Relaxed structures: Im-3m K(110) on Fd-3m YRh2(111)

6 cells of K(110) on 5 of YRh2(111), with [1-1-1] along [1-21]; the film is strained by +1.8% and −0.3% in the plane and −0.5% along its normal. The learned potential PET-MAD placed the film on the substrate, for up to three pairs of terminations. DFT then relaxed up to 6 Å on each side of the interface, with the rest of the substrate held and the rest of the film rigid, and the same atoms of each slab alone.

The interface (K24Rh60Y30), relaxed in r2SCAN+rVV10:
114
Lattice="0 9.1634 0 -13.2262 -4.5817 0 0 0 38.4" pbc="T T F"
Y -13.208 -1.528 6.99
Y -7.918 -1.528 6.99
Y -10.563 3.054 6.99
Y -5.272 3.054 6.99
Y -2.627 7.636 6.99
Rh -11.917 -3.837 8.377
Rh -10.573 -1.504 8.38
Rh -5.283 -1.504 8.38
Rh -9.272 0.745 8.377
Rh -3.981 0.745 8.377
Rh -11.873 0.751 8.386
Rh -6.582 0.751 8.386
Rh -1.292 0.751 8.386
Rh -13.219 3.078 8.38
Rh -7.928 3.078 8.38
Rh -2.638 3.078 8.38
Rh -9.228 5.333 8.386
Rh -6.627 5.326 8.377
Rh -3.937 5.332 8.386
Rh -1.336 5.326 8.377
Y -7.934 -1.525 10.116
Y -10.58 3.056 10.116
Y -5.289 3.056 10.116
Y 0.001 3.056 10.116
Y -2.644 7.638 10.116
Rh -10.581 -3.054 10.458
Rh -7.936 1.528 10.458
Rh -2.645 1.528 10.458
Rh -5.291 6.109 10.458
Rh 0 6.109 10.458
Y -10.582 0 11.066
Y -5.291 0 11.066
Y -0.001 0 11.066
Y -7.936 4.582 11.066
Y -2.646 4.582 11.066
Rh -11.904 -2.291 12.686
Rh -9.258 -2.291 12.686
Rh -6.613 -2.291 12.686
Rh -7.936 0 12.686
Rh -2.645 0 12.686
Rh -11.904 2.291 12.686
Rh -9.258 2.291 12.686
Rh -6.613 2.291 12.686
Rh -3.968 2.291 12.686
Rh -1.323 2.291 12.686
Rh -10.581 4.582 12.686
Rh -5.29 4.582 12.686
Rh 0 4.582 12.686
Rh -3.968 6.872 12.686
Rh -1.323 6.873 12.686
Y -10.578 0.004 14.327
Y -5.29 0.007 14.324
Y -13.22 4.583 14.324
Y -7.936 4.585 14.315
Y -2.64 4.585 14.321
Rh -13.22 -1.528 14.84
Rh -7.934 -1.514 14.841
Rh -10.586 3.052 14.847
Rh -5.284 3.059 14.84
Rh -2.647 7.639 14.837
Y -10.582 -3.051 15.369
Y -13.221 1.526 15.363
Y -7.936 1.527 15.374
Y -2.639 1.527 15.354
Y -5.287 6.115 15.354
Rh -13.209 -3.065 16.981
Rh -11.895 -0.773 16.988
Rh -9.251 -0.753 16.985
Rh -6.609 -0.755 16.988
Rh -3.972 -0.764 16.975
Rh -10.584 1.521 16.994
Rh -5.28 1.529 16.975
Rh -11.906 3.814 16.989
Rh -9.256 3.819 16.97
Rh -6.606 3.83 16.962
Rh -3.959 3.816 16.983
Rh -1.321 3.813 16.967
Rh -7.928 6.11 16.959
Rh -2.658 6.104 16.97
Rh -1.322 8.394 16.971
Y -2.594 1.516 18.541
Y -5.317 6.094 18.548
Y -10.495 -3.083 18.573
Y -7.905 1.615 18.587
Y -0.09 6.073 18.555
Rh -10.574 -0.034 19.113
Rh -5.291 0.039 19.108
Rh -7.927 4.584 19.119
Rh -2.592 4.593 19.125
Rh -0.053 9.14 19.117
K -13.124 -1.616 20.374
K -7.87 -1.359 20.45
K -10.787 2.931 20.406
K -2.775 7.656 20.449
K -5.08 3.06 20.456
K -8.109 4.491 22.265
K -1.581 5.014 23.092
K -1.457 0.588 23.491
K -10.46 -1.227 23.637
K -6.06 0.989 23.694
K -5.341 6.051 24.332
K -11.014 3.071 24.457
K -12.477 -3.202 27.656
K -8.068 -0.147 27.656
K -12.477 1.38 27.656
K -3.659 2.907 27.656
K -8.068 4.434 27.656
K -3.659 7.489 27.656
K -10.271 -1.676 31.38
K -1.454 -0.149 31.38
K -5.862 1.379 31.38
K -10.271 2.906 31.38
K -1.454 4.433 31.38
K -5.862 5.96 31.38

The strained slab of Im-3m K(110) alone (K24), relaxed in r2SCAN+rVV10:
24
Lattice="0 9.1634 0 -13.2262 -4.5817 0 0 0 25.6" pbc="T T F"
K -12.568 -2.944 7.245
K -8.222 0.092 7.246
K -12.61 1.634 7.244
K -3.762 3.146 7.239
K -8.17 4.666 7.229
K -3.812 7.73 7.238
K -10.206 -1.737 10.964
K -1.394 -0.198 10.969
K -5.792 1.316 10.959
K -10.216 2.862 10.955
K -1.385 4.377 10.955
K -5.785 5.902 10.951
K -12.409 -3.275 14.646
K -8 -0.221 14.646
K -12.409 1.307 14.646
K -3.591 2.834 14.646
K -8 4.361 14.646
K -3.591 7.415 14.646
K -10.203 -1.749 18.371
K -1.385 -0.222 18.371
K -5.794 1.305 18.371
K -10.203 2.833 18.371
K -1.385 4.36 18.371
K -5.794 5.887 18.371

The interface (K24Rh60Y30), relaxed in r2SCAN+rVV10:
114
Lattice="0 9.1634 0 -13.2262 -4.5817 0 0 0 38.4" pbc="T T F"
Rh -11.915 -3.825 6.638
Rh -10.585 -1.517 6.636
Rh -5.294 -1.517 6.636
Rh -11.895 0.752 6.633
Rh -9.27 0.756 6.638
Rh -6.604 0.752 6.633
Rh -3.979 0.756 6.638
Rh -1.314 0.752 6.633
Rh -7.939 3.064 6.636
Rh -2.649 3.064 6.636
Rh -9.249 5.334 6.633
Rh -6.625 5.338 6.638
Rh -3.959 5.334 6.633
Rh -1.334 5.338 6.638
Rh -0.004 7.646 6.636
Y -7.939 -1.53 7.804
Y -10.584 3.051 7.804
Y -5.294 3.051 7.804
Y -0.003 3.051 7.804
Y -2.649 7.633 7.804
Rh -10.579 -3.057 8.711
Rh -13.224 1.525 8.711
Rh -7.934 1.525 8.711
Rh -2.643 1.525 8.711
Rh -5.289 6.106 8.711
Y -10.583 -0.003 9.156
Y -5.292 -0.003 9.156
Y -7.937 4.578 9.156
Y -2.647 4.578 9.156
Y -0.002 9.16 9.156
Rh -11.92 -2.285 10.803
Rh -9.238 -2.282 10.799
Rh -6.63 -2.285 10.803
Rh -7.935 -0.024 10.8
Rh -2.645 -0.024 10.8
Rh -11.884 2.3 10.799
Rh -9.275 2.297 10.803
Rh -6.593 2.3 10.799
Rh -3.984 2.297 10.803
Rh -1.303 2.3 10.799
Rh -10.581 4.558 10.8
Rh -5.29 4.558 10.8
Rh 0.001 4.558 10.8
Rh -3.948 6.881 10.799
Rh -1.339 6.878 10.803
Y -10.581 0 12.437
Y -5.29 0 12.437
Y 0 0 12.437
Y -7.936 4.582 12.437
Y -2.645 4.582 12.437
Rh -13.216 -1.525 13.014
Rh -7.931 -1.525 13.001
Rh -10.576 3.052 13.01
Rh -5.289 3.05 13.007
Rh -2.637 7.634 13.012
Y -10.582 -3.054 13.383
Y -7.936 1.529 13.394
Y -2.642 1.526 13.426
Y -5.288 6.108 13.39
Y 0 6.108 13.418
Rh -6.594 -0.75 15.123
Rh -3.973 -0.754 15.139
Rh -9.26 -0.731 15.118
Rh -5.288 1.511 15.142
Rh -0.004 1.509 15.134
Rh -11.911 3.837 15.133
Rh -9.242 3.83 15.137
Rh -6.619 3.832 15.136
Rh -3.946 3.811 15.131
Rh -7.935 6.103 15.126
Rh -2.649 6.083 15.135
Rh -11.884 -0.755 15.155
Rh -10.596 1.521 15.152
Rh -1.323 3.825 15.158
Rh -1.306 8.394 15.165
Y -10.521 -3.024 16.538
Y -13.221 1.523 16.615
Y -2.621 1.509 16.636
Y -7.955 1.566 16.565
Y -5.32 6.089 16.555
Rh -5.294 -0.008 17.345
Rh -2.659 4.568 17.346
Rh -13.181 -4.563 17.353
Rh -10.51 -0.003 17.372
Rh -7.922 4.611 17.373
Y -13.145 -1.566 17.676
Y -7.896 -1.466 17.674
Y -5.297 3.037 17.663
Y -10.599 3.133 17.675
Y -2.703 7.561 17.661
K -10.376 -2.578 20.534
K -4.765 0.336 20.604
K -8.837 1.48 20.559
K -2.11 4.401 20.56
K -6.225 5.465 20.557
K -0.302 8.633 20.594
K -11.923 0.605 24.096
K -7.505 -0.986 24.393
K -2.962 2.138 24.426
K -7.395 3.587 24.408
K -3.1 6.773 24.382
K -11.778 -3.999 24.586
K -9.632 -2.473 28.087
K -5.223 0.582 28.087
K -9.632 2.109 28.087
K -0.815 3.636 28.087
K -5.223 5.164 28.087
K -0.815 8.218 28.087
K -11.835 -4.001 31.811
K -7.426 -0.947 31.811
K -11.835 0.581 31.811
K -3.018 2.108 31.811
K -7.426 3.635 31.811
K -3.018 6.69 31.811

The interface (K24Rh60Y30), relaxed in r2SCAN+rVV10:
114
Lattice="0 9.1634 0 -13.2262 -4.5817 0 0 0 38.4" pbc="T T F"
Rh -10.571 0.001 6.504
Rh -5.281 0.001 6.504
Rh -13.216 4.583 6.504
Rh -7.926 4.583 6.504
Rh -2.636 4.583 6.504
Y -7.936 -1.536 6.956
Y -10.581 3.045 6.956
Y -5.29 3.045 6.956
Y 0 3.045 6.956
Y -2.645 7.627 6.956
Rh -11.89 -3.827 8.562
Rh -10.588 -1.544 8.551
Rh -5.298 -1.544 8.551
Rh -11.911 0.768 8.556
Rh -9.245 0.755 8.562
Rh -6.621 0.768 8.556
Rh -3.954 0.755 8.562
Rh -1.33 0.768 8.556
Rh -7.943 3.037 8.551
Rh -2.652 3.037 8.551
Rh -9.266 5.35 8.556
Rh -6.599 5.337 8.562
Rh -3.975 5.35 8.556
Rh -1.309 5.337 8.562
Rh -0.007 7.619 8.551
Y -7.936 -1.531 10.197
Y -10.581 3.05 10.197
Y -5.29 3.05 10.197
Y 0 3.05 10.197
Y -2.645 7.632 10.197
Rh -10.579 -3.057 10.735
Rh -13.224 1.525 10.735
Rh -7.934 1.525 10.735
Rh -2.643 1.525 10.735
Rh -5.288 6.107 10.735
Y -10.581 -0.004 11.221
Y -5.291 -0.004 11.221
Y -7.936 4.577 11.221
Y -2.645 4.577 11.221
Y 0 9.159 11.221
Rh -11.904 -2.291 12.892
Rh -9.258 -2.291 12.892
Rh -6.613 -2.291 12.892
Rh -7.936 0 12.892
Rh -2.645 0 12.892
Rh -11.904 2.291 12.892
Rh -9.258 2.291 12.892
Rh -6.613 2.291 12.892
Rh -3.968 2.291 12.892
Rh -1.323 2.291 12.892
Rh -10.581 4.582 12.892
Rh -5.29 4.582 12.892
Rh 0 4.582 12.892
Rh -3.968 6.872 12.892
Rh -1.323 6.873 12.892
Y -10.584 0.004 14.473
Y -5.288 0.002 14.468
Y 0.001 0.002 14.458
Y -7.935 4.591 14.471
Y -2.643 4.584 14.477
Rh -10.559 3.055 15.043
Rh -13.223 -1.508 15.082
Rh -7.938 -1.52 15.072
Rh -5.278 3.06 15.077
Rh -2.645 7.621 15.071
Y -10.578 -3.044 15.479
Y -7.93 1.526 15.457
Y -2.646 1.531 15.463
Y -5.291 6.104 15.454
Y -0.015 6.099 15.491
Rh -10.556 1.507 17.14
Rh -11.918 3.839 17.097
Rh -11.897 -0.765 17.229
Rh -9.284 -0.754 17.168
Rh -3.999 -0.783 17.162
Rh -6.622 -0.739 17.171
Rh -5.293 1.514 17.183
Rh -0.04 1.509 17.155
Rh -9.244 3.843 17.154
Rh -3.928 3.809 17.182
Rh -1.334 3.838 17.184
Rh -6.614 3.859 17.176
Rh -7.976 6.107 17.178
Rh -2.625 6.077 17.189
Rh -1.303 8.375 17.167
Y -2.692 1.343 18.504
Y -7.89 1.638 18.503
Y -5.328 6.131 18.483
Y -10.764 -3.134 18.551
Y -12.962 1.638 18.564
K -0.426 3.028 20.587
K -2.356 7.377 20.57
K -4.724 3.348 20.686
K -8.275 4.715 20.738
K -10.142 0.046 20.835
K -5.942 -0.396 20.998
K -12.008 3.93 23.131
K -3.054 0.94 24.288
K -3.478 5.514 24.342
K -7.651 2.219 24.366
K -7.857 -2.308 24.479
K -12.248 -0.561 24.55
K -5.479 -0.756 28.049
K -9.888 0.771 28.049
K -1.07 2.299 28.049
K -5.479 3.826 28.049
K -9.888 5.353 28.049
K -1.07 6.88 28.049
K -7.682 -2.284 31.774
K -12.091 -0.757 31.774
K -3.273 0.77 31.774
K -7.682 2.297 31.774
K -12.091 3.824 31.774
K -3.273 5.352 31.774
